Relaxed structures: P63mc CdS(11-20) on Fm-3m BaF2(111)

2 cells of CdS(11-20) on 6 of BaF2(111), with [1-100] along [1-21]; the film is strained by +4.9% and −3.4% in the plane and −1.0% along its normal. The learned potential PET-MAD placed the film on the substrate, for up to three pairs of terminations. DFT then relaxed up to 6 Å on each side of the interface, with the rest of the substrate held and the rest of the film rigid, and the same atoms of each slab alone.

The interface (36 Ba, 36 Cd, 72 F and 36 S atoms), relaxed in r2SCAN+rVV10:
180
Lattice="0 7.5386 0 -13.0572 0 0 0 0 51.2" pbc="T T F"
F -10.88 3.768 6.567
F -6.528 3.768 6.567
F -2.176 3.768 6.567
F -8.704 7.537 6.567
F -4.352 7.537 6.567
F 0 7.537 6.567
Ba -10.884 1.251 7.392
Ba -6.532 1.251 7.392
Ba -2.179 1.251 7.392
Ba -8.708 5.02 7.392
Ba -4.355 5.02 7.392
Ba -0.003 5.02 7.392
F -8.706 2.509 8.3
F -4.353 2.509 8.3
F -0.001 2.509 8.3
F -10.882 6.278 8.3
F -6.529 6.278 8.3
F -2.177 6.278 8.3
F -10.88 1.258 10.036
F -6.528 1.258 10.036
F -2.175 1.258 10.036
F -8.704 5.028 10.036
F -4.352 5.028 10.036
F 0.001 5.028 10.036
Ba -8.709 2.512 10.946
Ba -4.357 2.512 10.946
Ba -0.004 2.512 10.946
Ba -10.886 6.282 10.946
Ba -6.533 6.282 10.946
Ba -2.181 6.282 10.946
F -8.705 0 11.847
F -4.352 0 11.847
F 0 0 11.847
F -10.881 3.769 11.847
F -6.529 3.769 11.847
F -2.176 3.769 11.847
F -8.705 2.513 13.624
F -4.352 2.513 13.624
F 0 2.513 13.624
F -10.881 6.282 13.624
F -6.529 6.282 13.624
F -2.176 6.282 13.624
Ba -8.705 0 14.512
Ba -4.352 0 14.512
Ba 0 0 14.512
Ba -10.881 3.769 14.512
Ba -6.529 3.769 14.512
Ba -2.176 3.769 14.512
F -10.881 1.256 15.401
F -6.529 1.256 15.401
F -2.176 1.256 15.401
F -8.705 5.026 15.401
F -4.352 5.026 15.401
F 0 5.026 15.401
F -8.705 0 17.178
F -4.352 0 17.178
F 0 0 17.178
F -10.881 3.769 17.178
F -6.529 3.769 17.178
F -2.176 3.769 17.178
Ba -10.881 1.256 18.066
Ba -6.529 1.256 18.066
Ba -2.176 1.256 18.066
Ba -8.705 5.026 18.066
Ba -4.352 5.026 18.066
Ba 0 5.026 18.066
F -8.705 2.513 18.954
F -4.352 2.513 18.954
F 0 2.513 18.954
F -10.881 6.282 18.954
F -6.529 6.282 18.954
F -2.176 6.282 18.954
F -10.881 1.256 20.731
F -6.529 1.256 20.731
F -2.176 1.256 20.731
F -8.705 5.026 20.731
F -4.352 5.026 20.731
F 0 5.026 20.731
Ba -13.047 2.502 21.631
Ba -8.714 2.496 21.621
Ba -4.362 2.536 21.601
Ba -10.882 6.287 21.632
Ba -2.185 6.28 21.647
Ba -6.513 6.28 21.683
F -2.129 3.725 22.437
F -4.354 7.522 22.432
F -6.64 3.774 22.497
F -12.985 0.024 22.596
F -8.768 0.02 22.649
F -10.84 3.808 22.583
F -4.606 2.243 24.105
F -4.412 4.954 24.211
F -1.976 6.203 24.243
F -12.93 2.632 24.321
F -8.718 2.503 24.388
F -10.872 6.322 24.428
F -6.716 6.484 24.414
Ba -2.295 3.716 25.003
F -2.21 1.222 25.094
Ba -6.434 3.726 25.088
Ba -4.297 7.391 25.058
Ba -0.042 0.066 25.25
Ba -10.863 3.837 25.217
Ba -8.804 0.037 25.323
F -0.391 5.127 26.237
F -8.473 5.115 26.309
F -10.979 1.382 26.371
F -5.255 1.725 26.632
S -5.039 4.922 27.877
S -8.074 2.11 27.965
S -1.669 2.277 28.034
Cd -4.176 2.575 28.345
S -11.136 4.624 28.291
Cd -0.549 4.475 28.423
Cd -7.57 4.551 28.356
Cd -10.499 2.211 28.515
Cd -4.241 6.013 30.007
Cd -7.35 1.016 30.11
Cd -1.053 0.998 30.106
S -1.676 6.047 30.058
S -4.831 0.972 30.187
S -8.117 6.105 30.226
S -11.543 0.826 30.265
Cd -10.648 5.994 30.322
Cd -10.734 2.249 32.222
S -8.184 2.292 32.172
S -1.642 2.312 32.21
S -4.877 4.74 32.153
Cd -0.999 4.787 32.172
Cd -4.176 2.288 32.253
S -11.507 4.665 32.281
Cd -7.414 4.722 32.255
S -11.461 0.948 34.258
S -4.932 0.948 34.258
Cd -7.487 0.978 34.257
Cd -0.959 0.978 34.257
Cd -10.752 6.034 34.258
Cd -4.223 6.034 34.258
S -8.197 6.064 34.257
S -1.668 6.064 34.257
Cd -10.752 2.265 36.312
S -8.197 2.295 36.312
Cd -4.223 2.265 36.312
S -1.668 2.295 36.312
S -11.461 4.717 36.312
Cd -7.487 4.748 36.312
S -4.932 4.717 36.312
Cd -0.959 4.748 36.312
S -11.461 0.948 38.367
S -4.932 0.948 38.367
Cd -7.487 0.978 38.366
Cd -0.959 0.978 38.366
Cd -10.752 6.034 38.367
Cd -4.223 6.034 38.367
S -8.197 6.064 38.367
S -1.668 6.064 38.367
Cd -10.711 2.282 40.367
S -8.163 2.283 40.441
Cd -4.183 2.282 40.367
S -1.635 2.283 40.441
S -11.427 4.728 40.441
Cd -7.446 4.726 40.364
S -4.898 4.728 40.441
Cd -0.917 4.726 40.364
S -11.427 0.97 42.433
S -4.898 0.97 42.433
S -8.164 6.043 42.427
S -1.635 6.043 42.427
Cd -7.453 0.964 42.548
Cd -0.924 0.964 42.548
Cd -10.718 6.048 42.546
Cd -4.189 6.048 42.546
Cd -10.461 2.669 44.004
Cd -3.933 2.669 44.004
Cd -7.2 4.341 43.995
Cd -0.671 4.341 43.995
S -8.137 2.169 44.632
S -1.608 2.169 44.632
S -11.404 4.84 44.629
S -4.875 4.84 44.629

The strained slab of P63mc CdS(11-20) alone (36 Cd and 36 S atoms), relaxed in r2SCAN+rVV10:
72
Lattice="0 7.5386 0 -13.0572 0 0 0 0 30.24" pbc="T T F"
S -8.148 2.167 6.8
S -1.619 2.168 6.801
S -11.413 4.839 6.804
S -4.886 4.84 6.803
Cd -10.472 2.668 7.428
Cd -3.943 2.668 7.428
Cd -7.21 4.339 7.436
Cd -0.68 4.339 7.437
Cd -7.462 0.963 8.883
Cd -0.934 0.963 8.883
Cd -10.727 6.047 8.887
Cd -4.199 6.047 8.886
S -11.437 0.968 9.001
S -4.908 0.968 9.001
S -8.173 6.042 9.006
S -1.644 6.042 9.006
S -8.172 2.281 10.991
S -1.644 2.282 10.991
S -11.436 4.727 10.992
S -4.907 4.727 10.992
Cd -10.721 2.281 11.065
Cd -4.192 2.281 11.065
Cd -7.455 4.725 11.068
Cd -0.926 4.725 11.068
S -11.469 0.947 13.066
S -4.94 0.947 13.066
Cd -7.495 0.978 13.065
Cd -0.967 0.978 13.065
Cd -10.76 6.033 13.066
Cd -4.231 6.033 13.066
S -8.204 6.063 13.065
S -1.676 6.063 13.065
Cd -10.76 2.264 15.121
S -8.204 2.294 15.12
Cd -4.231 2.264 15.121
S -1.676 2.294 15.12
S -11.469 4.716 15.121
Cd -7.495 4.747 15.12
S -4.94 4.716 15.121
Cd -0.967 4.747 15.12
S -11.469 0.947 17.175
S -4.94 0.947 17.175
Cd -7.495 0.978 17.175
Cd -0.967 0.978 17.175
Cd -10.76 6.033 17.175
Cd -4.231 6.033 17.175
S -8.204 6.063 17.175
S -1.676 6.063 17.175
Cd -10.719 2.282 19.175
S -8.171 2.282 19.25
Cd -4.191 2.282 19.175
S -1.643 2.282 19.25
S -11.434 4.727 19.249
Cd -7.454 4.725 19.172
S -4.906 4.727 19.249
Cd -0.925 4.725 19.172
S -11.435 0.969 21.241
S -4.906 0.969 21.241
S -8.172 6.042 21.235
S -1.643 6.042 21.235
Cd -7.46 0.963 21.356
Cd -0.932 0.963 21.356
Cd -10.726 6.047 21.354
Cd -4.197 6.047 21.354
Cd -10.469 2.668 22.813
Cd -3.941 2.668 22.813
Cd -7.207 4.34 22.804
Cd -0.679 4.34 22.804
S -8.144 2.168 23.44
S -1.616 2.168 23.44
S -11.412 4.839 23.438
S -4.883 4.839 23.438
